Relaxed structures: amorphous As8Se87S5

A learned potential made each cell by melting and quenching, and DFT then relaxed it at 0 K.

A cell of the glass, with its volume free (8 As, 5 S and 87 Se atoms), relaxed in r2SCAN+rVV10:
100
Lattice="14.5072 0 0 0 14.5072 0 0 0 14.5072" pbc="T T T"
Se 6.273 7.136 0.35
Se 14.056 0.506 0.489
Se 3.799 4.568 0.465
Se 1.335 10.236 0.705
Se 11.504 10.175 0.675
Se 8.775 1.926 1.14
Se 4.095 6.793 1.207
Se 7.87 14.284 1.224
Se 11.655 5.038 1.493
Se 9.392 10.786 1.506
Se 4.469 12.414 1.659
Se 5.256 3.353 1.837
Se 8.99 7.094 2.169
Se 13.442 3.636 2.322
Se 0.726 5.068 2.52
Se 12.778 9.502 2.537
Se 0.03 11.08 2.469
Se 9.405 12.911 2.481
Se 0.504 0.903 2.621
Se 4.735 10.427 2.947
As 7.377 8.619 3.123
Se 11.376 1.066 3.318
Se 3.681 2.585 3.483
Se 4.055 0.32 3.762
Se 10.433 7.411 4.039
Se 13.352 0.179 4.183
Se 5.49 7.271 4.2
Se 1.526 8.871 4.215
As 10.832 3.226 4.398
Se 0.198 5.941 4.715
Se 3.11 10.496 4.676
Se 11.551 11.372 4.78
Se 7.493 4.308 4.866
Se 8.875 9.021 4.95
Se 8.704 2.346 5.166
Se 7.162 13.323 5.21
Se 2.222 6.821 5.367
Se 5.325 0.121 5.81
Se 6.596 11.075 5.787
Se 13.633 11.572 5.838
Se 1.251 2.041 6.013
S 12.176 3.008 6.213
Se 1.766 14.261 6.175
Se 5.412 8.003 6.418
Se 10.15 12.3 6.433
Se 3.163 3.344 6.603
As 8.172 5.754 6.755
Se 11.089 14.426 6.798
Se 11.838 5.129 6.923
Se 13.882 9.482 6.885
Se 5.954 6.055 7.658
Se 13.84 5.871 7.864
Se 10.651 8.448 7.856
Se 7.583 11.09 8.024
Se 1.181 13.436 8.315
Se 8.999 4.187 8.369
Se 7.299 0.792 8.457
Se 4.444 11.929 8.593
Se 8.579 9.108 8.733
S 12.092 13.931 8.705
Se 2.598 4.019 8.754
Se 12.527 9.626 8.783
Se 6.95 3.072 8.929
Se 13.811 2.399 9.105
S 3.143 13.542 9.319
Se 1.692 8.335 9.645
Se 4.028 8.356 9.827
Se 4.011 2.413 9.857
As 10.759 0.523 10.12
Se 11.75 2.763 10.098
Se 13.427 6.086 10.198
Se 4.705 10.503 10.475
Se 6.85 14.285 10.555
Se 8.604 12.722 10.847
Se 0.536 1.443 10.858
Se 9.672 6.112 11.164
Se 0.742 5.13 11.353
Se 1.143 11.19 11.602
Se 10.877 10.868 11.701
Se 8.381 2.691 11.967
Se 4.28 3.357 11.958
As 1.404 8.824 12.018
Se 12.022 14.091 11.968
Se 7.833 4.963 12.09
Se 0.091 3.157 12.449
Se 9.068 9.468 12.373
Se 13.57 8.589 12.598
Se 4.571 13.209 12.685
As 10.103 12.856 12.801
Se 10.184 7.5 13.011
S 6.098 8.626 13.231
Se 3.087 1.894 13.407
Se 9.969 2.193 13.632
As 14.494 11.587 13.674
Se 1.121 13.723 13.842
Se 12.573 5.355 13.888
S 6.369 10.481 14.021
As 4.192 11.245 14.078
Se 4.845 0.524 14.179
Se 14.006 7.191 14.431

A cell of the glass, with its volume free (8 As, 5 S and 87 Se atoms), relaxed in r2SCAN+rVV10:
100
Lattice="14.5796 0 0 0 14.5796 0 0 0 14.5796" pbc="T T T"
Se 9.852 6.711 0.084
Se 13.891 5.365 0.173
Se 1.225 1.023 0.617
Se 2.614 8.358 0.649
Se 12.184 2.301 0.686
Se 7.223 9.228 1.009
Se 7.867 13.118 0.98
Se 3.337 0.123 1.101
Se 11.203 0.248 1.213
Se 1.238 4.723 1.46
Se 13.599 12.112 1.519
Se 8.286 2.869 1.554
Se 13.047 8.414 1.648
Se 6.248 1.673 1.695
Se 4.23 6.904 1.692
Se 9.227 8.253 1.741
Se 11.994 10.442 2.102
Se 0.768 2.606 2.328
Se 2.083 9.741 2.43
Se 3.892 11.313 2.512
Se 5.676 8.477 2.615
S 2.967 13.275 2.796
Se 6.855 14.237 2.766
Se 12.624 5.12 3.205
Se 10.259 4.916 3.542
Se 6.149 4.577 3.68
Se 12.909 7.348 3.823
Se 3.778 4.366 3.946
Se 14.015 14.418 4.045
Se 10.087 2.761 4.375
Se 1.645 6.719 4.642
Se 0.432 12.391 4.728
Se 4.644 1.039 5.023
Se 7.06 6.24 5.033
Se 8.268 9.565 5.048
As 3.674 7.739 5.446
Se 0.387 8.64 5.36
Se 3.368 2.931 5.735
Se 14.365 1.332 5.816
Se 10.372 10.345 5.837
Se 3.271 13.959 5.898
Se 2.429 9.722 6.098
Se 6.671 10.848 6.123
Se 13.492 11.45 6.281
Se 11.043 3.098 6.55
As 8.217 4.807 6.648
Se 12.249 1.142 6.867
Se 6.285 3.515 7.371
Se 4.097 6.404 7.447
Se 7.092 1.334 7.57
Se 11.917 7.632 7.7
S 10.627 9.477 7.817
Se 1.991 5.389 7.852
Se 6.079 9.253 7.86
Se 3.796 13.706 8.171
S 8.309 6.357 8.289
Se 14.457 11.518 8.379
Se 9.958 12.984 8.395
Se 4.175 10.286 8.684
S 0.697 8.519 8.846
Se 13.061 4.588 9.017
Se 2.872 1.137 9.055
Se 13.796 2.42 9.401
Se 13.67 13.539 9.397
As 10.115 0.521 9.5
Se 13.21 8 9.591
Se 8.304 11.969 9.686
Se 7.78 1.023 9.811
As 7.84 4.912 9.983
Se 2.143 5.368 10.165
S 9.805 3.771 10.319
Se 4.476 1.936 10.543
As 2.042 7.86 10.512
Se 4.905 11.632 10.571
Se 11.524 5.088 10.733
Se 5.999 7.577 10.88
As 0.931 13.588 10.938
Se 0.546 2.532 11.421
Se 10.298 8.896 11.441
Se 11.425 10.963 11.36
Se 8.023 6.665 11.634
Se 10.257 14.333 11.789
As 9.365 12.086 11.855
Se 0.36 11.568 12.169
Se 14.226 0.563 12.304
Se 0.511 7.931 12.405
Se 3.986 10.423 12.386
Se 6.012 13.99 12.438
Se 0.05 5.577 12.549
Se 4.05 0.873 12.597
Se 7.256 3.13 12.656
Se 4.589 7.111 12.721
Se 4.253 4.813 12.922
Se 11.389 7.805 13.294
Se 2.349 11.768 13.396
Se 10.815 3.104 13.465
As 8.817 1.818 14.01
Se 6.094 12.427 14.166
Se 6.038 4.28 14.363
Se 12.285 13.168 14.479

A cell of the glass, with its volume free (8 As, 5 S and 87 Se atoms), relaxed in r2SCAN+rVV10:
100
Lattice="14.515 0 0 0 14.515 0 0 0 14.515" pbc="T T T"
Se 11.341 6.347 0.018
Se 0.533 9.103 0.143
As 3.678 1.966 0.153
Se 2.267 6 0.195
S 0.44 3.088 0.264
Se 1.097 13.775 0.406
Se 5.019 14.491 0.685
Se 0.34 6.977 1.147
Se 4.644 10.188 1.623
Se 8.294 9.809 1.916
Se 11.734 10.916 2.049
Se 4.975 5.393 2.217
Se 0.448 12.503 2.247
As 9.937 0.521 2.33
Se 0.783 2.077 2.283
As 12.066 4.039 2.33
Se 7.997 12.118 2.278
Se 11.049 6.199 2.353
Se 9.894 2.952 2.465
Se 12.229 14.463 2.833
S 10.262 9.489 2.859
Se 4.851 0.209 3.008
Se 3.645 8.721 3.197
Se 6.685 1.779 3.275
Se 2.563 12.122 3.338
Se 3.935 3.698 3.479
Se 1.562 3.896 3.541
Se 5.317 7.177 3.704
Se 13.786 8.786 3.778
As 11.395 12.473 3.887
Se 13.069 3.859 4.561
Se 7.978 12.388 4.567
Se 0.331 7.128 5.074
Se 5.68 12.28 5.182
Se 14.359 0.589 5.301
Se 7.675 1.133 5.27
Se 13.311 11.943 5.294
S 12.679 9.845 5.413
Se 2.289 12.454 5.649
Se 9.595 4.478 5.681
Se 12.977 5.885 5.749
Se 2.06 0.264 5.956
Se 9.748 8.119 6.056
As 11.141 1.426 6.289
Se 8.338 6.255 6.432
Se 6.264 8.912 6.594
Se 6.906 2.561 6.996
Se 4.02 4.364 6.966
Se 6.061 11.191 7.219
S 1.974 5.076 7.344
Se 13.162 0.7 7.404
Se 4.296 7.897 7.355
Se 10.828 3.476 7.529
Se 9.725 14.375 7.547
Se 0.692 3.265 7.585
Se 1.074 8.885 7.957
Se 10.113 11.176 8.026
Se 9.973 8.801 8.325
Se 6.248 0.749 8.397
Se 13.392 8.433 8.521
Se 3.931 0.803 8.94
Se 5.218 4.597 8.984
Se 2.763 12.135 8.997
Se 12.122 11.673 9.116
As 5.271 7.043 9.37
Se 10.654 0.158 9.682
Se 13.513 6.374 9.789
Se 2.115 10.073 9.761
Se 0.777 2.934 9.91
Se 1.141 13.755 9.88
Se 10.041 5.848 10.19
Se 9.537 2.124 10.348
Se 5.903 10.506 10.382
Se 13.005 3.137 10.597
Se 6.773 12.703 10.726
Se 3.298 7.134 10.795
Se 7.816 9.284 10.961
Se 11.04 10.71 11.123
As 4.668 1.221 11.21
As 3.046 4.797 11.356
Se 11.899 6.906 11.351
Se 0.043 12.524 11.499
Se 7.94 1.173 11.788
Se 8.579 5.851 12.033
Se 13.05 1.38 12.147
Se 5.024 13.495 12.1
Se 2.64 1.436 12.526
Se 14.071 8.825 12.548
Se 1.105 5.402 12.71
Se 12.405 10.588 12.936
Se 4.797 5.155 13.043
S 7.98 9.522 13.141
Se 1.584 12.158 13.246
Se 9.8 4.706 13.66
Se 8.643 1.682 13.928
Se 5.643 3.107 13.876
Se 6.59 7.999 13.93
Se 4.538 9.128 14.067
Se 12.895 2.625 14.157
Se 10.248 0.026 14.508

A cell of the glass, with its volume free (8 As, 5 S and 87 Se atoms), relaxed in r2SCAN+rVV10:
100
Lattice="14.6515 0 0 0 14.6515 0 0 0 14.6515" pbc="T T T"
Se 1.381 9.801 0.147
Se 13.596 12.957 0.087
Se 8.533 11.328 0.243
Se 12.184 2.155 0.442
Se 12.184 6.315 0.424
Se 5.024 9.547 0.71
Se 8.868 3.753 1.245
Se 1.348 5.451 1.239
S 12.148 9.725 1.212
Se 10.018 1.687 1.303
Se 7.161 14.36 1.449
Se 2.966 8.743 1.52
S 3.493 2.676 1.927
Se 13.612 2.657 2.217
Se 3.41 4.851 2.193
Se 0.494 0.743 2.329
Se 5.907 10.888 2.421
Se 5.335 13.221 2.361
Se 1.786 12.371 2.473
Se 8.862 8.867 2.77
Se 8.305 6.568 2.964
Se 12.227 8.445 3.01
Se 14.648 5.66 3.149
Se 14.397 11.354 3.233
Se 2.181 1.797 3.516
Se 14.507 7.973 3.511
As 12.142 14.184 3.545
Se 10.079 5.661 4.146
Se 9.932 13.438 4.116
Se 6.34 4.664 4.506
Se 2.784 12.928 4.51
Se 5.862 0.961 4.914
Se 13.548 12.72 4.895
Se 8.984 9.49 5.028
Se 12.317 1.451 5.051
As 9.33 0.833 5.313
Se 5.019 3.028 5.584
Se 3.682 11.049 5.627
As 6.711 9.268 5.819
Se 6.009 11.578 5.863
Se 2.978 6.378 6.082
Se 6.989 5.978 6.341
Se 7.35 0.076 6.508
As 9.435 6.128 6.454
Se 10.053 3.828 6.815
Se 1.086 5.292 6.836
Se 12.761 7.335 6.818
Se 13.158 9.623 6.755
Se 0.873 9.769 6.762
Se 11.111 0.677 6.937
Se 2.01 3.087 7.337
Se 10.632 11.56 7.611
Se 3.653 13.452 7.641
Se 3.678 7.709 7.934
Se 1.332 13.034 7.906
Se 0.011 2.194 8.057
Se 7.626 9.226 8.092
Se 8.353 11.465 8.248
S 1.27 10.943 8.585
Se 5.261 1.981 9.068
Se 9.54 3.769 9.093
Se 12.622 6.562 9.072
Se 3.406 0.596 9.267
Se 4.395 6.062 9.444
Se 6.756 5.983 9.486
Se 8.631 0.189 9.577
Se 13.135 13.399 9.586
Se 10.44 6.797 9.745
As 11.26 11.859 9.935
Se 5.735 12.205 9.961
Se 11.637 2.977 10.057
Se 4.662 10.178 10.119
Se 0.215 2.088 10.421
Se 6.775 1.302 10.691
Se 12.486 9.896 10.654
As 0.413 4.413 11.041
Se 10.401 8.924 10.998
Se 0.066 12.645 11.184
Se 9.88 14.57 11.491
Se 7.475 6.723 11.645
Se 2.694 3.979 11.731
S 7.132 12.075 11.651
Se 2.402 7.529 11.94
Se 10.695 2.135 11.986
Se 3.254 10.753 12.121
Se 8.599 4.731 12.241
Se 3.679 13.008 12.414
Se 12.094 5.175 12.987
S 3.153 5.734 13.016
Se 0.004 14.101 13.003
Se 14.182 4.101 13.229
Se 0.593 8.128 13.323
Se 10.419 11.654 13.434
As 5.797 12.551 13.485
Se 7.993 9.469 13.581
Se 6.461 0.183 13.883
Se 7.465 3.669 14.021
As 11.656 8.44 14.046
Se 11.349 13.584 14.399
Se 9.34 7.766 14.494

A cell of the glass, with its volume free (8 As, 5 S and 87 Se atoms), relaxed in r2SCAN+rVV10:
100
Lattice="14.4917 0 0 0 14.4917 0 0 0 14.4917" pbc="T T T"
Se 6.955 10.661 0.433
Se 14.464 10.938 0.519
Se 1.659 14.121 0.574
Se 10.646 11.005 0.701
Se 6.408 5.366 0.8
Se 10.77 8.627 0.771
As 2.237 11.804 1.001
Se 5.636 12.467 1.118
Se 4.118 5.986 1.27
Se 3.493 2.713 1.399
Se 13.022 5.864 1.401
Se 13.761 2.297 1.742
Se 7.56 7.135 1.79
Se 3.332 0.478 2.066
Se 12.063 3.865 2.158
Se 1.212 7.97 2.294
Se 13.992 9.665 2.391
Se 8.261 14.135 2.455
Se 8.293 3.332 2.686
Se 9.768 1.477 2.756
Se 11.02 11.783 2.854
As 0.134 6.04 3.19
S 2.423 11.939 3.236
Se 4.078 9.054 3.261
Se 4.301 6.698 3.49
Se 6.175 10.028 3.768
Se 8.96 12.403 3.869
Se 0.579 12.896 4.047
Se 4.683 3.445 4.348
Se 10.334 5.975 4.279
Se 2.416 2.652 4.48
Se 8.435 4.551 4.678
S 12.282 14.118 4.759
Se 13.49 7.353 4.89
Se 9.493 8.146 4.856
Se 5.041 13.811 5.125
Se 12.658 1.808 5.447
As 0.064 11.024 5.583
Se 6.946 0.553 5.882
Se 5.848 10.735 5.949
Se 1.485 4.169 5.99
S 2.235 10.784 6.22
Se 2.596 8.628 6.332
Se 12.558 5.855 6.436
S 3.354 14.326 6.415
Se 10.714 9.141 6.538
Se 11.801 12.918 6.482
Se 5.356 3.677 6.586
Se 6.536 6.902 6.591
Se 9.507 2.483 7.158
As 4.468 5.833 7.31
Se 6.748 9.059 7.45
Se 13.89 12.392 7.468
Se 11.838 1.89 7.562
Se 2.17 3.118 7.999
Se 14.162 5.819 8.204
Se 3.446 12.979 8.188
As 6.732 14.462 8.178
Se 7.821 12.306 8.367
Se 2.234 8.221 8.625
Se 0.468 1.698 8.692
Se 14.392 8.091 8.834
Se 9.775 8.66 8.757
Se 8.288 1.641 8.954
Se 11.266 5.224 9.315
Se 5.511 5.442 9.501
Se 9.007 4.774 9.901
As 10.577 11.666 9.998
Se 3.833 14.465 10.001
Se 11.518 8.257 10.244
Se 5.807 8.846 10.414
Se 14.148 2.881 10.619
Se 11.877 3.224 10.559
Se 1.692 10.719 10.687
As 7.204 12.474 10.711
Se 11.153 13.916 10.719
Se 5.229 11.026 10.807
Se 4.272 4.042 10.879
Se 12.297 10.419 11.084
Se 1.727 14.276 11.058
Se 8.9 11.06 11.61
Se 8.602 6.067 11.753
Se 14.239 6.096 11.937
Se 2.087 8.908 12.068
Se 7.654 1.711 12.351
Se 2 12.397 12.405
Se 3.311 5.509 12.557
Se 5.865 7.85 12.729
Se 14.489 8.173 12.969
Se 10.665 14.071 13.003
Se 9.637 2.793 13.101
Se 1.216 4.774 13.243
S 9.191 4.823 13.635
Se 5.407 13.74 13.633
Se 4.866 2.788 13.917
Se 13.557 1.707 13.977
Se 5.029 9.406 14.145
Se 12.726 13.982 14.094
As 6.58 1.186 14.435
Se 8.685 8.079 14.363

A cell of the glass, with its volume free (8 As, 5 S and 87 Se atoms), relaxed in r2SCAN+rVV10:
100
Lattice="14.4535 0 0 0 14.4535 0 0 0 14.4535" pbc="T T T"
Se 2.34 8.251 0.246
Se 9.206 1.619 0.301
Se 6.577 9.48 0.291
Se 3.915 3.131 0.54
Se 8.81 5.364 0.465
Se 7.578 3.423 0.589
Se 10.21 10.544 0.642
Se 2.454 1.373 0.761
Se 13.061 1.457 0.776
Se 8.632 8.671 1.058
Se 12.476 13.666 1.324
Se 13.236 6.027 1.59
Se 13.442 9.41 1.584
As 0.685 11.174 1.599
Se 4.973 6.296 1.679
Se 3.11 4.951 1.989
Se 3.489 14.003 1.959
Se 2.419 9.628 2.186
S 11.606 10.381 2.358
Se 11.763 4.465 2.581
Se 9.771 5.69 2.603
Se 5.354 11.384 3.013
Se 6.8 1.573 3.106
Se 6.397 5.711 3.488
Se 1.933 13.563 3.637
As 9.024 2.365 3.719
Se 0.546 2.7 3.742
Se 7.197 12.386 3.983
Se 12.007 0.63 4.216
Se 1.095 6.418 4.217
S 9.839 0.329 4.344
Se 8.747 8.501 4.488
As 13.57 7.807 4.55
Se 2.67 2.445 4.671
Se 6.512 7.755 4.661
Se 6.32 14.424 4.77
Se 3.97 10.933 4.984
Se 13.412 11.555 5.117
Se 2.868 7.553 5.303
Se 2.627 0.272 5.577
As 13.582 3.349 5.632
Se 0.28 9.668 5.594
Se 8.183 3.419 5.756
Se 10.116 4.784 6.136
Se 9.816 11.639 6.281
Se 12.83 1.164 6.361
Se 12.833 6.664 6.56
Se 5.394 10.51 6.714
As 9.158 7.874 6.792
Se 5.229 5.194 6.913
Se 12.025 12.152 6.919
Se 11.471 8.481 7.139
Se 0.889 3.547 7.256
Se 8.221 0.508 7.404
Se 3.472 6.678 7.394
Se 4.49 3.028 7.54
Se 8.852 10.116 7.786
Se 1.924 11.596 7.906
Se 5.25 12.542 8.043
S 10.438 4.45 8.3
S 13.9 4.426 8.746
Se 7.4 13.039 8.663
Se 9.993 0.656 8.919
Se 0.649 8.383 8.923
Se 0.493 13.121 8.992
Se 5.923 2.458 9.299
Se 6.426 7.606 9.393
Se 2.45 9.925 9.411
Se 9.975 6.232 9.51
Se 1.886 0.421 9.624
As 1.88 5.41 10.34
Se 7.768 5.887 10.314
Se 13.547 3.054 10.393
Se 11.069 10.158 10.396
Se 6.938 9.431 10.765
Se 8.732 1.084 10.873
Se 0.377 7.247 10.927
Se 9.909 12.083 11.051
As 4.484 2.974 11.178
As 4.988 14.061 11.391
Se 9.37 3.222 11.525
Se 1.035 3.604 11.716
Se 2.615 14.28 11.776
Se 5.344 5.035 12.072
Se 3.287 6.245 12.112
Se 12.587 9.633 12.122
Se 12.671 14.034 12.104
Se 12.001 5.849 12.468
Se 5.725 1.544 12.657
S 8.522 11.229 12.666
Se 5.979 8.421 12.761
Se 11.347 7.918 13.237
Se 2.921 9.998 13.287
Se 5.296 12.566 13.269
Se 14.31 0.652 13.389
Se 10.733 2.662 13.369
Se 7.587 12.978 13.615
Se 1.028 11.372 13.653
Se 11.235 13.19 13.879
Se 13.82 5.184 13.964
